Relaxed surfaces of YFe2Si2 (I4/mmm)

Miller indices refer to the conventional cell with roughly a = 3.9 Å, c = 9.4 Å. A slab's termination, or an adsorbate's site, needn't be the most stable one. Unless it was free, the lattice is the bulk crystal's, which may come from another functional.

A (001) slab (12 Fe, 12 Si and 6 Y atoms), relaxed in PBEsol:
30
Lattice="5.5323 0 0 0 5.5323 0 0 0 29.486" pbc="T T F"
Y 0 0 8.069
Si 2.766 0 8.937
Si 0 2.766 8.936
Fe 1.417 1.417 10.012
Fe 4.116 1.417 10.012
Fe 1.417 4.115 10.012
Fe 4.116 4.115 10.012
Si 0 0 11.08
Si 2.766 2.766 11.176
Y 2.766 0 12.367
Y 0 2.766 12.372
Si 0 0 13.633
Si 2.766 2.766 13.665
Fe 1.378 1.383 14.743
Fe 4.155 1.383 14.743
Fe 1.378 4.149 14.743
Fe 4.155 4.149 14.743
Si 2.766 0 15.821
Si 0 2.766 15.853
Y 0 0 17.113
Y 2.766 2.766 17.119
Si 2.766 0 18.31
Si 0 2.766 18.406
Fe 1.417 1.349 19.474
Fe 4.116 1.349 19.474
Fe 1.417 4.183 19.474
Fe 4.116 4.183 19.474
Si 2.766 2.766 20.549
Si 0 0 20.55
Y 0 2.766 21.417

A (001) slab (6 Fe, 6 Si and 3 Y atoms), relaxed in PBEsol with the first 5 atoms held:
15
Lattice="3.9119 0 0 0 3.9119 0 0 0 28.218" pbc="T T F"
Si 1.956 1.956 12.379
Fe 1.956 0 13.475
Fe 0 1.956 13.475
Si 0 0 14.571
Y 1.956 1.956 15.839
Si 0 0 7.754
Fe 1.956 0 8.758
Fe 0 1.956 8.758
Si 1.956 1.956 9.835
Y 0 0 11.092
Si 0 0 17.111
Fe 1.956 0 18.223
Fe 0 1.956 18.223
Si 1.956 1.956 19.38
Y 0 0 20.265

A (103) slab (12 Fe, 12 Si and 6 Y atoms), relaxed in PBEsol:
30
Lattice="3.9119 0 0 -1.956 7.5361 0 0 0 28.8004" pbc="T T F"
Fe 1.956 1.487 7.777
Si 0 6.844 8.055
Si 0 2.254 8.478
Y 1.956 4.524 8.455
Fe 0 0.005 8.863
Fe 0 5.954 10.088
Si 0 3.744 10.508
Y 1.956 1.437 10.666
Si 1.956 6.662 10.943
Fe 1.956 4.449 11.341
Fe 0 2.922 12.58
Si 0 0.709 12.926
Y 0 5.939 13.165
Si 1.956 3.615 13.423
Fe 1.956 1.405 13.785
Fe 1.956 7.417 15.015
Si 1.956 5.208 15.378
Y 0 2.883 15.635
Si 1.956 0.577 15.874
Fe 0 5.901 16.22
Fe 1.956 4.373 17.46
Si 1.956 2.161 17.858
Y 1.956 7.385 18.134
Si 0 5.078 18.292
Fe 0 2.868 18.712
Fe 1.956 1.282 19.937
Y 1.956 4.298 20.346
Si 0 6.568 20.322
Si 0 1.978 20.745
Fe 1.956 7.336 21.023

A (105) slab (24 Fe, 24 Si and 12 Y atoms), relaxed in PBEsol:
60
Lattice="3.9119 0 0 0 21.7261 0 0 0 25.5171" pbc="T T F"
Y 0 0.16 7.997
Si 1.956 2.362 7.971
Si 0 13.233 8.061
Fe 1.956 4.544 8.22
Fe 0 15.41 8.196
Fe 0 2.856 8.933
Fe 1.956 13.723 8.969
Si 1.956 15.988 9.049
Si 0 5.135 9.064
Y 1.956 7.346 9.531
Y 0 18.2 9.487
Si 1.956 20.437 9.588
Si 0 9.679 9.676
Fe 1.956 0.996 9.756
Fe 0 11.884 9.799
Fe 1.956 10.133 10.616
Fe 0 20.98 10.613
Si 1.956 12.367 10.748
Si 0 1.508 10.766
Y 1.956 3.829 11.011
Y 0 14.688 10.985
Si 0 6.124 11.367
Si 1.956 17.009 11.358
Fe 0 8.364 11.48
Fe 1.956 19.245 11.495
Fe 1.956 6.624 12.333
Fe 0 17.477 12.343
Si 1.956 8.859 12.47
Si 0 19.716 12.479
Y 0 11.16 12.732
Y 1.956 0.298 12.786
Si 0 2.599 13.047
Si 1.956 13.468 13.038
Fe 0 4.834 13.184
Fe 1.956 15.707 13.174
Fe 1.956 3.094 14.037
Fe 0 13.94 14.022
Si 1.956 5.334 14.15
Si 0 16.175 14.159
Y 0 7.629 14.506
Y 1.956 18.496 14.532
Si 1.956 9.949 14.751
Si 0 20.817 14.769
Fe 0 1.325 14.901
Fe 1.956 12.204 14.904
Fe 1.956 21.3 15.718
Si 1.956 1.779 15.841
Fe 0 10.462 15.761
Si 0 12.747 15.929
Y 0 4.112 15.986
Y 1.956 14.984 16.03
Si 1.956 6.323 16.453
Si 0 17.196 16.469
Fe 0 19.461 16.548
Fe 1.956 8.602 16.585
Fe 0 6.914 17.297
Fe 1.956 17.774 17.321
Si 0 9.096 17.547
Y 1.956 11.298 17.52
Si 1.956 19.951 17.457

A (116) slab (16 Fe, 16 Si and 8 Y atoms), relaxed in PBEsol:
40
Lattice="5.5323 0 0 0 9.5512 0 0 0 25.4222" pbc="T T F"
Si 0 3.164 7.729
Fe 1.549 4.762 7.994
Fe 3.983 4.762 7.994
Si 0 6.426 8.137
Y 0 0.062 8.181
Si 2.766 0.555 9.007
Fe 1.408 2.331 9.227
Fe 4.124 2.331 9.227
Y 2.766 7.071 9.315
Si 2.766 4.049 9.691
Si 0 7.686 10.373
Y 0 4.68 10.627
Fe 1.394 9.438 10.652
Fe 4.138 9.438 10.652
Si 0 1.649 10.866
Si 2.766 5.318 11.802
Y 2.766 2.261 12.033
Fe 1.391 7.071 12.015
Fe 4.141 7.071 12.015
Si 2.766 8.811 12.326
Si 0 2.894 13.097
Fe 1.375 4.634 13.407
Fe 4.157 4.634 13.407
Y 0 9.445 13.39
Si 0 6.388 13.62
Si 2.766 0.505 14.557
Fe 1.372 2.267 14.771
Fe 4.16 2.267 14.771
Y 2.766 7.025 14.796
Si 2.766 4.02 15.049
Si 0 7.656 15.731
Y 0 4.634 16.107
Fe 1.358 9.375 16.195
Fe 4.174 9.375 16.195
Si 0 1.6 16.415
Y 2.766 2.092 17.241
Si 2.766 5.28 17.285
Fe 1.217 6.944 17.428
Fe 4.315 6.944 17.428
Si 2.766 8.541 17.694
